Relaxed structures from a DFT study of these cases:
- the reaction Hf(HCOO)* + F* + HCOOH(g) → Hf(HCOO)2* + HF(g) at a top Hf atom (originally bonded to 6 F) on amorphous HfF4
- the reaction Hf(HCOO)2* + 2 F* → Hf vacancy + HfF2(HCOO)2(g) at a top Hf atom (originally bonded to 6 F) on amorphous HfF4
- the reaction Hf* + 4 F* → Hf vacancy + HfF4(g) at a top Hf atom (originally bonded to 6 F) on amorphous HfF4
- the reaction Hf* + 4 F* + 2 HCOOH(g) → Hf vacancy + HfF2(HCOO)2(g) + 2 HF(g) at a top Hf atom (originally bonded to 6 F) on amorphous HfF4
- a top Hf atom (originally bonded to 6 F) carrying 1 HCOO (the surface has 1 F fewer) on amorphous HfF4
- a top Hf atom (originally bonded to 6 F) carrying 2 HCOO (the surface has 2 F fewer) on amorphous HfF4

They can include metastable forms and reference structures, such as a clean host or a free molecule. Learned potentials proposed many of the starting structures, and made any amorphous part.

A slab (C2F82H2Hf21O4), relaxed in r2SCAN+rVV10 with the first 41 atoms held:
111
Lattice="11.8 0 0 0 11.8 0 0 0 30" pbc="T T F"
F 5.717 9.584 6
F 1.492 7.548 6.907
F 9.397 2.659 7.144
F 1.214 11.111 7.293
F 5.964 4.958 7.647
F 2.848 3.16 7.697
F 9.274 11.02 7.718
F 5.382 11.571 7.737
F 3.58 6.214 7.822
F 3.494 8.928 7.803
Hf 5.394 9.531 7.841
F 5.854 7.575 8.051
F 11.416 1.073 8.326
F 5.754 2.096 8.572
F 0.294 3.442 8.555
F 7.288 9.639 8.612
F 8.407 6.707 8.658
Hf 2.073 7.484 8.687
Hf 10.201 2.698 8.822
F 10.072 4.825 8.817
F 11.653 7.276 8.796
F 3.118 0.094 8.944
F 1.584 5.478 9.087
Hf 5.205 5.897 9.073
Hf 1.021 11.507 9.11
F 1.482 9.423 9.271
Hf 2.189 3.504 9.42
Hf 8.826 10.73 9.517
Hf 5.036 0.693 9.615
F 9.318 0.978 9.594
F 9.474 8.8 9.646
Hf 9.971 6.732 9.745
F 4.931 10.3 9.732
F 11.016 10.793 9.744
F 8.427 3.249 9.844
F 3.878 7.447 9.807
F 1.375 1.622 9.867
F 7.02 11.754 9.894
F 3.743 4.77 10.005
F 3.712 2.307 10.123
F 6.196 4.356 10.172
F 6.261 6.862 10.527
F 10.873 2.763 10.861
F 1.62 7.38 10.888
F 10.915 5.318 10.982
F 1.737 11.213 11.12
F 6.03 1.937 11.167
F 1.321 3.784 11.307
F 8.657 6.636 11.309
F 11.025 7.744 11.331
F 4.171 0.237 11.487
Hf 7.356 3.409 11.546
F 7.389 8.921 11.494
F 9.018 11.049 11.585
F 8.417 1.659 12.029
F 11.293 0.371 12.078
F 9.161 4.097 12.224
F 6.871 5.19 12.373
Hf 11.368 3.976 12.462
Hf 6.962 7.305 12.458
F 2.271 9.233 12.526
F 4.921 7.175 12.648
Hf 0.768 7.784 12.695
F 0.664 5.713 12.771
Hf 2.883 11.154 12.787
F 4.632 10.078 12.875
F 2.422 1.382 13.037
F 11.497 9.534 12.952
Hf 9.698 0.479 13.11
F 4.198 4.486 13.289
F 10.561 2.368 13.418
F 6.791 2.968 13.501
F 2.505 6.952 13.605
F 1.161 3.396 13.743
F 4.642 1.509 13.838
F 8.469 6.996 13.808
F 10.927 7.219 13.846
F 6.684 8.832 13.893
F 6.569 11.557 13.947
F 9.473 10.475 14.019
F 1.269 11.11 14.012
F 10.573 4.782 14.189
Hf 3.119 2.913 14.32
F 6.169 6.276 14.448
Hf 4.181 6.277 14.515
F 8.393 1.258 14.625
F 0.953 8.551 14.724
F 10.987 0.333 14.765
F 3.583 11.005 14.783
F 4.288 8.38 14.926
Hf 5.439 10.097 14.881
Hf 11.456 10.151 15.04
Hf 6.413 1.671 15.055
F 2.815 4.766 15.179
Hf 9.808 6.34 15.321
F 4.951 3.156 15.447
O 8.354 4.769 15.648
F 2.541 1.988 15.833
O 10.099 8.459 15.835
F 5.53 0.127 16.05
F 4.437 6.258 16.388
F 6.337 9.485 16.435
C 7.727 5.495 16.479
F 11.096 5.939 16.633
C 9.467 9.282 16.633
F 0.693 10.399 16.586
O 9.83 10.457 16.619
F 7.069 2.289 16.702
O 8.18 6.66 16.71
H 6.829 5.131 16.986
H 8.652 8.901 17.251

A slab (C2F82H2Hf21O4), relaxed in r2SCAN+rVV10 with the first 41 atoms held:
111
Lattice="11.8 0 0 0 11.8 0 0 0 30" pbc="T T F"
F 5.717 9.584 6
F 1.492 7.548 6.907
F 9.397 2.659 7.144
F 1.214 11.111 7.293
F 5.964 4.958 7.647
F 2.848 3.16 7.697
F 9.274 11.02 7.718
F 5.382 11.571 7.737
F 3.58 6.214 7.822
F 3.494 8.928 7.803
Hf 5.394 9.531 7.841
F 5.854 7.575 8.051
F 11.416 1.073 8.326
F 5.754 2.096 8.572
F 0.294 3.442 8.555
F 7.288 9.639 8.612
F 8.407 6.707 8.658
Hf 2.073 7.484 8.687
Hf 10.201 2.698 8.822
F 10.072 4.825 8.817
F 11.653 7.276 8.796
F 3.118 0.094 8.944
F 1.584 5.478 9.087
Hf 5.205 5.897 9.073
Hf 1.021 11.507 9.11
F 1.482 9.423 9.271
Hf 2.189 3.504 9.42
Hf 8.826 10.73 9.517
Hf 5.036 0.693 9.615
F 9.318 0.978 9.594
F 9.474 8.8 9.646
Hf 9.971 6.732 9.745
F 4.931 10.3 9.732
F 11.016 10.793 9.744
F 8.427 3.249 9.844
F 3.878 7.447 9.807
F 1.375 1.622 9.867
F 7.02 11.754 9.894
F 3.743 4.77 10.005
F 3.712 2.307 10.123
F 6.196 4.356 10.172
F 6.27 6.853 10.535
F 10.862 2.762 10.872
F 1.645 7.339 10.858
F 10.9 5.319 10.992
F 1.718 11.227 11.125
F 6.027 1.932 11.168
F 1.3 3.789 11.306
F 8.672 6.65 11.325
F 11.068 7.761 11.252
F 4.154 0.239 11.48
Hf 7.349 3.407 11.545
F 7.387 8.92 11.533
F 9.018 11.042 11.605
F 8.412 1.653 12.031
F 11.282 0.379 12.119
F 9.152 4.087 12.225
F 6.876 5.185 12.381
Hf 11.342 3.983 12.479
Hf 6.977 7.295 12.487
F 2.298 9.229 12.468
F 4.935 7.17 12.643
Hf 0.788 7.77 12.637
F 0.643 5.711 12.779
F 11.548 9.564 12.822
Hf 2.881 11.147 12.782
F 4.634 10.096 12.872
F 2.396 1.37 13.039
Hf 9.675 0.48 13.127
F 4.178 4.474 13.277
F 10.537 2.367 13.447
F 6.785 2.955 13.5
F 2.516 6.929 13.528
F 10.872 7.321 13.684
F 4.626 1.498 13.826
F 1.137 3.393 13.75
F 8.489 6.994 13.841
F 6.673 8.815 13.94
F 1.262 11.092 14.036
F 6.574 11.541 13.979
F 9.482 10.421 14.058
F 10.524 4.838 14.186
Hf 3.106 2.906 14.304
Hf 4.159 6.28 14.504
F 6.142 6.262 14.46
F 8.385 1.245 14.638
F 1.018 8.597 14.636
F 10.931 0.276 14.797
F 3.564 11 14.782
F 4.232 8.382 14.87
Hf 5.414 10.083 14.902
Hf 11.426 10.064 14.909
Hf 6.393 1.667 15.059
F 2.81 4.751 15.178
Hf 9.919 6.476 15.331
F 4.928 3.14 15.442
O 8.379 4.99 15.711
F 10.288 8.531 15.74
F 2.513 2.004 15.829
O 0.285 6.327 15.817
F 5.504 0.138 16.056
F 4.346 6.313 16.387
C 7.772 5.806 16.47
F 6.116 9.448 16.525
O 8.256 6.972 16.603
F 0.242 10.415 16.648
F 7.069 2.298 16.688
C 0.011 5.784 16.923
H 6.861 5.515 17
O 10.591 5.635 17.229
H 0.805 5.446 17.598

A slab (C2F82H2Hf21O4), relaxed in r2SCAN+rVV10 with the first 41 atoms held:
111
Lattice="11.8 0 0 0 11.8 0 0 0 30" pbc="T T F"
F 5.717 9.584 6
F 1.492 7.548 6.907
F 9.397 2.659 7.144
F 1.214 11.111 7.293
F 5.964 4.958 7.647
F 2.848 3.16 7.697
F 9.274 11.02 7.718
F 5.382 11.571 7.737
F 3.58 6.214 7.822
F 3.494 8.928 7.803
Hf 5.394 9.531 7.841
F 5.854 7.575 8.051
F 11.416 1.073 8.326
F 5.754 2.096 8.572
F 0.294 3.442 8.555
F 7.288 9.639 8.612
F 8.407 6.707 8.658
Hf 2.073 7.484 8.687
Hf 10.201 2.698 8.822
F 10.072 4.825 8.817
F 11.653 7.276 8.796
F 3.118 0.094 8.944
F 1.584 5.478 9.087
Hf 5.205 5.897 9.073
Hf 1.021 11.507 9.11
F 1.482 9.423 9.271
Hf 2.189 3.504 9.42
Hf 8.826 10.73 9.517
Hf 5.036 0.693 9.615
F 9.318 0.978 9.594
F 9.474 8.8 9.646
Hf 9.971 6.732 9.745
F 4.931 10.3 9.732
F 11.016 10.793 9.744
F 8.427 3.249 9.844
F 3.878 7.447 9.807
F 1.375 1.622 9.867
F 7.02 11.754 9.894
F 3.743 4.77 10.005
F 3.712 2.307 10.123
F 6.196 4.356 10.172
F 6.221 6.862 10.58
F 1.627 7.336 10.848
F 10.863 2.761 10.87
F 10.9 5.326 10.993
F 1.732 11.221 11.118
F 6.028 1.937 11.162
F 11.059 7.774 11.234
F 1.295 3.802 11.3
F 8.686 6.648 11.34
F 4.175 0.218 11.479
F 7.408 8.944 11.462
Hf 7.343 3.416 11.56
F 9.019 11.043 11.604
F 8.405 1.657 12.034
F 11.284 0.381 12.114
F 9.148 4.087 12.206
F 6.879 5.193 12.439
Hf 7.032 7.329 12.447
Hf 11.344 3.976 12.479
F 2.285 9.22 12.451
Hf 0.77 7.759 12.63
F 0.623 5.713 12.802
F 11.543 9.562 12.817
Hf 2.902 11.118 12.776
F 4.653 10.043 12.856
F 2.374 1.33 13.006
F 5.123 6.983 12.971
Hf 9.676 0.481 13.124
F 3.975 4.438 13.347
F 10.525 2.366 13.444
F 2.544 6.93 13.43
F 6.754 2.941 13.505
F 10.782 7.323 13.63
F 1.122 3.375 13.749
F 4.611 1.433 13.802
F 8.36 6.858 13.922
F 6.744 8.805 13.909
F 1.283 11.065 14.038
F 6.583 11.522 13.954
F 9.488 10.424 14.061
F 10.487 4.829 14.157
Hf 3.074 2.811 14.33
F 8.386 1.231 14.629
F 1.001 8.562 14.615
Hf 3.939 6.234 14.736
F 10.948 0.279 14.785
F 3.589 10.956 14.767
F 4.31 8.364 14.907
Hf 5.449 10.049 14.894
Hf 11.438 10.071 14.901
Hf 6.382 1.626 15.05
F 5.742 5.78 15.187
Hf 9.953 6.468 15.34
F 2.792 4.571 15.382
F 4.871 2.999 15.488
O 0.337 6.242 15.638
F 10.308 8.526 15.717
F 2.428 1.841 15.799
O 8.57 4.921 15.905
F 5.515 0.087 16.051
F 3.342 6.704 16.472
F 6.253 9.441 16.48
F 0.256 10.398 16.642
F 7.076 2.263 16.67
C 7.935 5.733 16.652
O 8.299 6.945 16.655
C 0.165 6.003 16.867
H 7.116 5.384 17.284
O 10.775 5.998 17.305
H 1.018 5.81 17.525
